Relaxed structures from a DFT study of one Ru atom on free-standing monolayer h-BN with a single N vacancy

They can include metastable forms and reference structures, such as a clean host or a free molecule. Learned potentials proposed many of the starting structures, and made any amorphous part.

A slab (B36N35Ru, net moment 3 μB), relaxed in r2SCAN+rVV10:
72
Lattice="14.9964 0 0 -7.4982 12.9873 0 0 0 14" pbc="T T F"
N 7.497 0.001 6.014
B 6.247 0.723 6.036
B 8.749 0.721 6.034
N 6.249 2.166 6.023
N 8.75 2.164 6.027
B 7.499 2.885 6.01
N 4.998 4.331 6.008
N 7.499 4.328 6.004
N 9.999 4.327 6.04
B 8.748 5.05 6.021
B 3.749 5.054 6.01
B 6.249 5.05 6.001
N -1.253 6.495 6.033
N 1.245 6.496 6.008
N 3.746 6.495 5.985
N 6.247 6.493 6.016
N 8.747 6.492 6.044
N 11.245 6.494 6.037
B -2.504 7.218 6.033
B -0.005 7.217 6.01
B 2.496 7.217 5.991
B 4.995 7.212 6.013
N -2.507 8.663 6.041
N -0.006 8.661 5.996
N 2.495 8.66 6.001
B -1.256 9.383 6.02
B 1.245 9.381 6.001
N -1.258 10.826 6.029
N 1.246 10.824 6.014
B -0.005 11.546 6.014
N 4.997 0.003 6.093
N 9.999 0 6.082
B 4.999 2.888 6.054
B 10 2.884 6.066
N -2.499 4.328 6.105
N 2.501 4.339 6.066
B 11.248 5.05 6.054
B -1.251 5.052 6.095
B 1.247 5.053 6.073
B 7.496 7.213 6.072
B 9.995 7.216 6.06
N 4.991 8.652 6.065
N 9.994 8.658 6.119
B -3.757 9.385 6.108
B 3.745 9.379 6.063
N 3.746 10.823 6.133
B -2.509 11.547 6.094
B 2.497 11.544 6.073
B 3.752 0.726 6.211
B 11.248 0.719 6.189
N 3.753 2.171 6.158
N 11.249 2.163 6.156
B 2.508 2.904 6.195
B 12.498 2.887 6.207
N -0.002 4.33 6.152
N 7.494 8.651 6.181
B 6.236 9.363 6.201
B 8.745 9.374 6.238
N -3.762 10.829 6.166
B 0.003 2.897 6.339
B 4.989 11.536 6.322
N 2.514 0.01 6.42
N 12.489 -0.001 6.378
N -1.254 2.171 6.403
N 1.268 2.204 6.406
N 6.222 10.788 6.402
N 8.746 10.806 6.445
B -5.006 11.549 6.358
B 13.696 0.746 6.706
B 1.344 0.81 6.779
B 7.462 11.419 6.786
Ru -7.44 12.96 8.015

A slab (B36N35Ru, net moment 3 μB), relaxed in r2SCAN+rVV10:
72
Lattice="14.9964 0 0 -7.4982 12.9873 0 0 0 14" pbc="T T F"
B 6.228 0.711 6.035
B 8.73 0.713 6.035
N 6.227 2.154 6.031
N 8.728 2.155 6.022
B 7.478 2.876 6.012
N 4.979 4.317 6.048
N 7.478 4.319 6.007
N 9.979 4.321 6.006
B 6.229 5.039 6.027
B 8.729 5.04 6.001
B 11.228 5.044 6.009
N -1.264 6.485 6.01
N 1.234 6.485 6.04
N 3.732 6.484 6.046
N 8.73 6.483 6.017
N 11.232 6.485 5.984
B -2.515 7.206 5.991
B -0.015 7.207 6.014
B 2.485 7.208 6.041
B 9.982 7.202 6.012
N -2.514 8.65 6
N -0.013 8.651 5.999
N 2.487 8.652 6.046
B -1.264 9.371 6.002
B 1.237 9.373 6.023
N -1.265 10.814 6.014
N 1.239 10.815 6.03
B -0.014 11.535 6.014
N -0.018 12.978 6.014
B 4.977 2.874 6.073
B 9.978 2.878 6.052
N 2.48 4.318 6.116
N 12.477 4.329 6.066
B -1.266 5.043 6.075
B 1.232 5.042 6.103
B 3.73 5.04 6.064
N 6.231 6.482 6.051
B 4.982 7.206 6.068
B 7.481 7.203 6.076
N 4.984 8.648 6.126
N 9.986 8.642 6.064
B -3.764 9.369 6.061
B 3.737 9.375 6.113
N -3.765 10.812 6.131
B -2.516 11.534 6.072
B 2.49 11.537 6.094
N -2.52 12.977 6.082
N 2.482 12.98 6.091
B 3.729 0.709 6.191
B 11.225 0.716 6.207
N 3.728 2.153 6.163
N 11.225 2.161 6.155
B 2.479 2.877 6.217
B 12.47 2.894 6.193
N -0.017 4.32 6.159
N 7.483 8.641 6.184
B 6.232 9.364 6.245
B 8.741 9.353 6.201
N 3.743 10.819 6.169
B -0.022 2.886 6.346
B -5.008 11.526 6.32
N 12.462 0 6.417
N 1.235 2.161 6.413
N 13.708 2.193 6.407
N 8.756 10.778 6.401
B 4.987 11.539 6.36
N -5.01 12.976 6.377
N 6.231 10.797 6.451
B 1.282 0.734 6.709
B 13.631 0.799 6.779
B 7.517 11.41 6.788
Ru 7.418 12.952 8.016

A slab (B36N35Ru, net moment 3 μB), relaxed in r2SCAN+rVV10:
72
Lattice="14.9964 0 0 -7.4982 12.9873 0 0 0 14" pbc="T T F"
Ru -7.441 12.958 5.983
B 1.344 0.811 7.217
B 7.463 11.418 7.213
B 13.697 0.747 7.293
N 2.514 0.01 7.572
N 12.489 -0.001 7.616
N -1.254 2.171 7.601
N 1.268 2.204 7.592
N 6.222 10.787 7.595
N 8.746 10.806 7.558
B -5.007 11.549 7.64
B 0.003 2.897 7.662
B 4.989 11.536 7.674
B 3.752 0.726 7.782
B 11.248 0.719 7.806
N 3.753 2.171 7.837
N 11.249 2.163 7.843
B 2.507 2.904 7.803
B 12.498 2.886 7.796
N 7.494 8.651 7.824
B 6.236 9.363 7.8
B 8.745 9.374 7.766
N -3.762 10.829 7.832
N 4.997 0.003 7.9
N 9.998 0 7.913
B 4.999 2.888 7.943
B 10 2.884 7.933
N -2.499 4.328 7.898
N -0.002 4.331 7.85
N 2.501 4.339 7.934
B 11.248 5.05 7.949
B -1.251 5.052 7.909
B 1.247 5.054 7.929
B 7.496 7.213 7.933
B 9.995 7.216 7.945
N 4.991 8.652 7.936
N 9.993 8.658 7.886
B -3.757 9.385 7.894
B 3.745 9.379 7.935
N 3.746 10.823 7.862
B -2.509 11.547 7.902
B 2.497 11.544 7.922
N 7.497 0.001 7.98
B 6.247 0.723 7.959
B 8.749 0.721 7.961
N 6.249 2.166 7.973
N 8.75 2.164 7.97
B 7.499 2.885 7.988
N 4.998 4.331 7.992
N 7.499 4.328 7.997
N 9.999 4.327 7.962
B 8.748 5.049 7.981
B 3.749 5.054 7.99
B 6.248 5.05 8.001
N -1.254 6.495 7.971
N 1.245 6.496 7.994
N 3.746 6.495 8.017
N 6.247 6.493 7.987
N 8.747 6.492 7.96
N 11.245 6.494 7.967
B -2.504 7.218 7.97
B -0.005 7.218 7.991
B 2.496 7.217 8.009
B 4.995 7.212 7.989
N -2.507 8.663 7.961
N -0.006 8.661 8.003
N 2.495 8.66 7.998
B -1.256 9.383 7.979
B 1.245 9.382 7.997
N -1.258 10.826 7.968
N 1.246 10.824 7.982
B -0.005 11.546 7.981

A slab (B36N35Ru, net moment 3 μB), relaxed in r2SCAN+rVV10:
72
Lattice="14.9964 0 0 -7.4982 12.9873 0 0 0 14" pbc="T T F"
Ru 7.423 12.944 5.989
B 13.633 0.802 7.22
B 7.511 11.406 7.219
B 1.28 0.739 7.297
N 12.464 -0.001 7.574
N 1.234 2.161 7.612
N 13.71 2.194 7.597
N 6.231 10.795 7.572
N 8.755 10.777 7.597
B 4.988 11.538 7.65
N -5.01 12.977 7.613
B -0.022 2.887 7.67
B -5.009 11.526 7.672
B 3.73 0.709 7.804
B 11.225 0.716 7.783
N 3.728 2.153 7.845
N 11.225 2.161 7.834
B 2.479 2.876 7.803
B 12.47 2.894 7.803
N 7.483 8.641 7.833
B 6.232 9.364 7.781
B 8.741 9.353 7.803
N 3.743 10.82 7.844
B 4.977 2.874 7.934
B 9.978 2.878 7.939
N -0.017 4.321 7.857
N 2.48 4.318 7.907
N 12.477 4.329 7.933
B -1.266 5.044 7.93
B 1.232 5.042 7.917
B 7.481 7.203 7.938
N 4.984 8.648 7.902
N 9.987 8.641 7.933
B -3.764 9.369 7.931
B 3.738 9.375 7.909
N -3.765 10.813 7.858
B -2.516 11.534 7.918
B 2.49 11.537 7.91
N -2.519 12.977 7.909
N 2.483 12.98 7.903
B 6.229 0.711 7.959
B 8.731 0.713 7.959
N 6.228 2.154 7.968
N 8.728 2.155 7.97
B 7.478 2.876 7.986
N 4.979 4.317 7.967
N 7.479 4.318 7.996
N 9.979 4.321 7.987
B 3.73 5.04 7.958
B 6.229 5.039 7.985
B 8.729 5.04 7.998
B 11.228 5.044 7.986
N -1.264 6.486 7.993
N 1.234 6.485 7.978
N 3.732 6.484 7.978
N 6.23 6.482 7.968
N 8.731 6.482 7.986
N 11.232 6.485 8.011
B -2.515 7.207 8.005
B -0.015 7.208 7.995
B 2.485 7.208 7.981
B 4.982 7.205 7.957
B 9.982 7.202 7.986
N -2.514 8.65 7.994
N -0.013 8.651 8.007
N 2.487 8.653 7.973
B -1.264 9.372 7.996
B 1.237 9.373 7.987
N -1.265 10.814 7.98
N 1.239 10.816 7.974
B -0.014 11.536 7.982
N -0.018 12.978 7.98
